Relaxed structures: Cmcm InI(010) on Fm-3m PbSe(100)

4 cells of InI(010) on 5 of PbSe(100), with [100] along [01-3]; the film is strained by +3.1% and +0.1% in the plane and −0.6% along its normal. The learned potential PET-MAD placed the film on the substrate, for up to three pairs of terminations. DFT then relaxed up to 6 Å on each side of the interface, with the rest of the substrate held and the rest of the film rigid, and the same atoms of each slab alone.

The interface (32 I, 32 In, 40 Pb and 40 Se atoms), relaxed in r2SCAN+rVV10:
144
Lattice="4.3452 8.6904 0 -8.6904 4.3452 0 0 0 60.48" pbc="T T F"
Pb -2.178 2.171 6.728
Se -4.348 4.338 6.707
Se -0.002 4.338 6.707
Pb -6.523 6.516 6.728
Pb -2.178 6.516 6.728
Pb 2.167 6.516 6.728
Se -4.348 8.683 6.707
Se -0.003 8.683 6.707
Pb -2.178 10.861 6.728
Se -4.348 13.028 6.707
Se -2.177 2.169 9.612
Pb -4.349 4.345 9.605
Pb -0.003 4.345 9.605
Se -6.522 6.514 9.612
Se -2.177 6.514 9.612
Se 2.168 6.514 9.612
Pb -4.349 8.69 9.605
Pb -0.003 8.69 9.605
Pb 4.342 8.69 9.605
Se -2.177 10.859 9.612
Se 0 0 12.814
Pb -2.173 2.173 12.814
Se -4.345 4.345 12.814
Se 0 4.345 12.814
Pb -6.518 6.518 12.814
Pb -2.173 6.518 12.814
Pb 2.173 6.518 12.814
Se -4.345 8.69 12.814
Se 0 8.69 12.814
Pb -2.173 10.863 12.814
Pb 0 0 15.886
Se -2.173 2.173 15.886
Pb -4.345 4.345 15.886
Pb 0 4.345 15.886
Se -6.518 6.518 15.886
Se -2.173 6.518 15.886
Se 2.173 6.518 15.886
Pb -4.345 8.69 15.886
Pb 0 8.69 15.886
Se -2.173 10.863 15.886
Se 0 0 18.959
Pb -2.173 2.173 18.959
Se -4.345 4.345 18.959
Se 0 4.345 18.959
Pb -6.518 6.518 18.959
Pb -2.173 6.518 18.959
Pb 2.173 6.518 18.959
Se -4.345 8.69 18.959
Se 0 8.69 18.959
Pb -2.173 10.863 18.959
Pb 0 0 22.031
Se -2.173 2.173 22.031
Pb -4.345 4.345 22.031
Pb 0 4.345 22.031
Se -6.518 6.518 22.031
Se -2.173 6.518 22.031
Se 2.173 6.518 22.031
Pb -4.345 8.69 22.031
Pb 0 8.69 22.031
Se -2.173 10.863 22.031
Pb -2.169 2.152 25.191
Se -4.337 4.33 25.217
Se 0.001 4.337 25.213
Pb -6.515 6.509 25.216
Pb -2.17 6.519 25.192
Pb 2.165 6.508 25.193
Se -4.337 8.683 25.217
Se 0.004 8.678 25.153
Pb -2.159 10.854 25.19
Se -4.344 13.02 25.213
Se -2.188 2.158 28.147
Pb -0.035 4.307 28.13
Pb -4.311 4.365 28.13
Se -6.513 6.506 28.124
Se -2.146 6.503 28.148
Se 2.177 6.525 28.147
Pb -4.375 8.718 28.132
Pb 0.002 8.678 28.118
Se -2.169 10.83 28.145
Pb -4.316 12.995 28.128
In -1.12 1.152 31.241
In -5.563 3.177 31.231
In 1.219 5.388 31.243
In -3.25 7.403 31.23
I -0.018 8.624 31.641
I -2.166 4.286 31.743
I -4.34 10.801 31.743
I -6.539 6.449 31.921
I -1.128 1.019 34.443
I -5.433 3.169 34.446
I 1.087 5.394 34.442
I -3.243 7.534 34.444
In -4.348 10.792 34.95
In -2.182 4.277 34.955
In -6.524 6.448 35.022
In -0.012 8.624 34.97
In -0.003 3.194 37.501
In -4.349 5.367 37.501
In 2.169 7.54 37.501
In -2.176 9.712 37.501
I -3.262 2.106 38.047
I -7.607 4.278 38.047
I -1.089 6.451 38.047
I -5.434 8.623 38.047
I -0.002 3.192 40.693
I -4.347 5.365 40.693
I 2.171 7.537 40.693
I -2.174 9.71 40.693
In -3.263 2.105 41.241
In -7.608 4.277 41.241
In -1.09 6.45 41.241
In -5.435 8.623 41.241
In -1.09 1.022 43.776
In -5.435 3.194 43.776
In 1.083 5.367 43.776
In -3.262 7.54 43.776
I -2.175 4.278 44.322
I -6.521 6.451 44.322
I -0.003 8.623 44.322
I -4.348 10.796 44.322
I -1.088 1.019 46.968
I -5.433 3.192 46.968
I 1.085 5.365 46.968
I -3.26 7.537 46.968
In -2.176 4.277 47.516
In -6.522 6.45 47.516
In -0.004 8.623 47.516
In -4.349 10.795 47.516
In -0.017 3.181 50.057
In -4.362 5.354 50.057
In 2.155 7.527 50.057
In -2.19 9.699 50.057
I -3.261 2.101 50.578
I -7.606 4.274 50.578
I -1.088 6.446 50.578
I -5.433 8.619 50.578
I 0 3.194 53.254
I -4.345 5.366 53.254
I 2.173 7.539 53.254
I -2.172 9.711 53.254
In -3.264 2.101 53.77
In -7.609 4.274 53.77
In -1.091 6.446 53.77
In -5.437 8.619 53.77

The strained slab of Cmcm InI(010) alone (32 I and 32 In atoms), relaxed in r2SCAN+rVV10:
64
Lattice="4.3452 8.6904 0 -8.6904 4.3452 0 0 0 35.84" pbc="T T F"
In -1.103 0.996 6.663
In -5.447 3.167 6.66
In 1.07 5.341 6.659
In -3.276 7.514 6.664
I -2.173 4.266 7.18
I -6.523 6.455 7.182
I -0.005 8.627 7.182
I -4.347 10.784 7.183
I 1.087 5.368 9.849
I -1.085 1.014 9.852
I -5.432 3.194 9.853
I -3.258 7.533 9.855
In -2.174 4.274 10.372
In -6.523 6.445 10.374
In -0.005 8.617 10.373
In -4.348 10.791 10.374
In 0.002 3.191 12.913
In -4.343 5.364 12.913
In 2.175 7.536 12.913
In -2.171 9.709 12.913
I -3.256 2.103 13.459
I -7.602 4.275 13.459
I -1.084 6.448 13.459
I -5.429 8.62 13.459
I 0.004 3.189 16.105
I -4.341 5.361 16.105
I 2.176 7.534 16.105
I -2.169 9.707 16.105
In -3.257 2.102 16.652
In -7.603 4.274 16.652
In -1.085 6.447 16.652
In -5.43 8.619 16.652
In -1.084 1.019 19.187
In -5.43 3.191 19.187
In 1.088 5.364 19.187
In -3.257 7.536 19.187
I -2.17 4.275 19.734
I -6.515 6.448 19.734
I 0.003 8.62 19.734
I -4.343 10.793 19.734
I -1.082 1.016 22.379
I -5.428 3.189 22.379
I 1.09 5.361 22.379
I -3.255 7.534 22.379
In -2.171 4.274 22.927
In -6.516 6.447 22.927
In 0.002 8.619 22.927
In -4.344 10.792 22.927
In -0.012 3.178 25.468
In -4.357 5.351 25.468
In 2.161 7.523 25.468
In -2.184 9.696 25.468
I -3.255 2.098 25.99
I -7.6 4.271 25.99
I -1.083 6.443 25.99
I -5.428 8.616 25.99
I 0.006 3.19 28.665
I -4.34 5.363 28.665
I 2.178 7.536 28.665
I -2.167 9.708 28.665
In -3.259 2.098 29.181
In -7.604 4.271 29.181
In -1.086 6.443 29.181
In -5.431 8.616 29.181
